Relaxed surfaces of V2SnBr6 (P-31c)

Miller indices refer to the conventional cell with roughly a = 6.9 Å, c = 12.6 Å. A slab's termination, or an adsorbate's site, needn't be the most stable one. Unless it was free, the lattice is the bulk crystal's, which may come from another functional.

A (2-1-11) slab (96 Br, 16 Sn and 32 V atoms), relaxed in r2SCAN+rVV10:
144
Lattice="11.895 0 0 0 26.1033 0 0 0 29.3922" pbc="T T F"
Br 5.023 6.825 7.408
Br 1.829 17.147 7.538
Br 11.755 20.337 7.559
Br 10.161 16.948 7.724
Sn 4.106 15.364 8.091
Br 2.121 13.627 8.426
V 0.13 15.343 8.37
Br 5.93 13.148 8.73
Br 7.451 9.73 8.872
Br 10.398 13.386 8.887
Br 3.897 9.986 9.064
V 11.894 18.283 9.08
Br 0.301 0.343 9.257
V 5.276 5.197 9.296
Br 10.192 23.213 9.268
Br 1.901 23.121 9.379
V 5.638 8.086 9.625
Sn 8.31 21.136 9.602
V 0.111 21.37 9.895
Br 7.46 6.215 9.975
Sn 1.711 8.377 9.951
Br 5.785 2.976 10.307
Br 7.622 15.971 10.324
V 5.894 11.103 10.383
Br 6 19.237 10.359
Br 1.92 19.528 10.436
Br 10.171 19.488 10.694
Br 3.668 6.544 10.752
Br 4.013 15.926 10.774
Br 0.222 16.232 10.774
V 0.163 24.378 10.776
Br 11.676 6.379 10.869
Br 10.142 3.102 11.035
Br 1.86 3.189 11.032
Sn 3.78 1.023 11.151
V 5.96 14.115 11.184
Sn 9.875 14.363 11.392
V 0.032 1.331 11.601
Br 7.76 12.295 11.77
Br 4.088 12.39 11.772
V 6.021 17.191 11.983
Br 4.358 22.052 12.033
Br 6.118 25.366 12.008
Br 10.06 25.612 12.027
Br 5.82 9.103 12.075
Br 7.982 21.955 12.245
Br 11.873 22.287 12.401
V 11.843 4.303 12.49
Br 0.144 12.541 12.488
Br 1.753 25.569 12.468
Br 1.859 9.167 12.595
Br 10.143 9.302 12.581
Sn 7.969 7.236 12.808
V 6.057 20.185 12.805
Sn 2.11 20.485 13.152
V 11.839 7.4 13.282
Br 7.894 18.379 13.329
Br 4.281 18.385 13.515
Br 6.206 15.134 13.583
V 6.042 23.27 13.586
Br 5.894 5.31 13.697
Br 7.751 2.085 13.822
Br 1.816 5.636 13.837
Br 4.129 1.921 13.87
Br 10.111 5.558 14.004
Br 0.127 2.29 14.113
V 0.014 10.496 14.093
Br 1.842 15.39 14.248
Br 11.886 18.612 14.174
Br 10.167 15.364 14.432
V 6.025 0.166 14.469
Sn 4.008 13.376 14.635
Sn 9.956 0.34 14.758
V 0.077 13.549 14.924
Br 4.219 24.454 14.96
Br 7.789 24.429 15.145
Br 5.938 21.207 15.219
V 5.961 3.219 15.3
Br 6.074 11.425 15.28
Br 4.164 8.157 15.389
Br 10.076 11.794 15.524
Br 7.764 8.079 15.556
Br 1.803 11.631 15.571
Br 11.842 8.406 15.696
V 0.095 16.548 15.807
Br 0.258 24.684 15.811
Br 10.229 21.433 15.878
V 5.892 6.315 16.111
Br 1.946 21.44 16.064
Sn 8.058 19.334 16.241
Sn 2.022 6.479 16.584
V 0.109 19.634 16.588
Br 4.195 4.413 16.813
Br 7.807 4.548 16.798
Br 6.092 1.174 16.905
V 5.896 9.412 16.903
Br 7.7 14.25 16.925
Br 5.926 17.532 16.992
Br 2.035 17.864 17.148
Br 11.767 4.612 17.318
Br 4.113 14.207 17.366
Br 0.17 14.452 17.385
Br 10.306 17.766 17.36
V 0.074 22.628 17.41
Br 10.035 1.325 17.622
Br 1.813 1.421 17.623
V 5.98 12.384 17.792
Sn 3.928 25.456 18.001
Sn 9.728 12.693 18.242
V 0.013 25.703 18.21
Br 7.807 10.526 18.361
Br 4.195 10.613 18.358
Br 5.729 7.336 18.524
Br 9.616 7.172 18.642
V 6.11 15.441 18.617
Br 6.17 23.587 18.619
Br 9.96 23.893 18.619
Br 4.224 20.33 18.699
V 11.842 2.613 19.01
Br 7.868 20.29 18.956
Br 0.053 20.582 19.034
Br 11.733 10.741 19.089
Br 1.674 23.848 19.069
Sn 7.659 5.338 19.441
Br 1.513 7.501 19.417
V 6.059 18.449 19.498
V 11.587 5.63 19.769
Sn 2.363 18.682 19.791
Br 7.849 16.698 20.014
V 11.225 8.519 20.098
Br 6.25 13.373 20.136
Br 4.245 16.606 20.126
Br 9.845 3.73 20.33
V 5.947 21.535 20.313
Br 4.45 0.33 20.505
Br 1.505 3.985 20.521
Br 11.878 0.568 20.663
Br 8.069 0.089 20.966
V 6.078 24.476 21.022
Sn 10.054 24.455 21.302
Br 4.214 22.871 21.668
Br 5.808 19.482 21.834
Br 7.777 22.672 21.854
Br 10.974 6.89 21.986
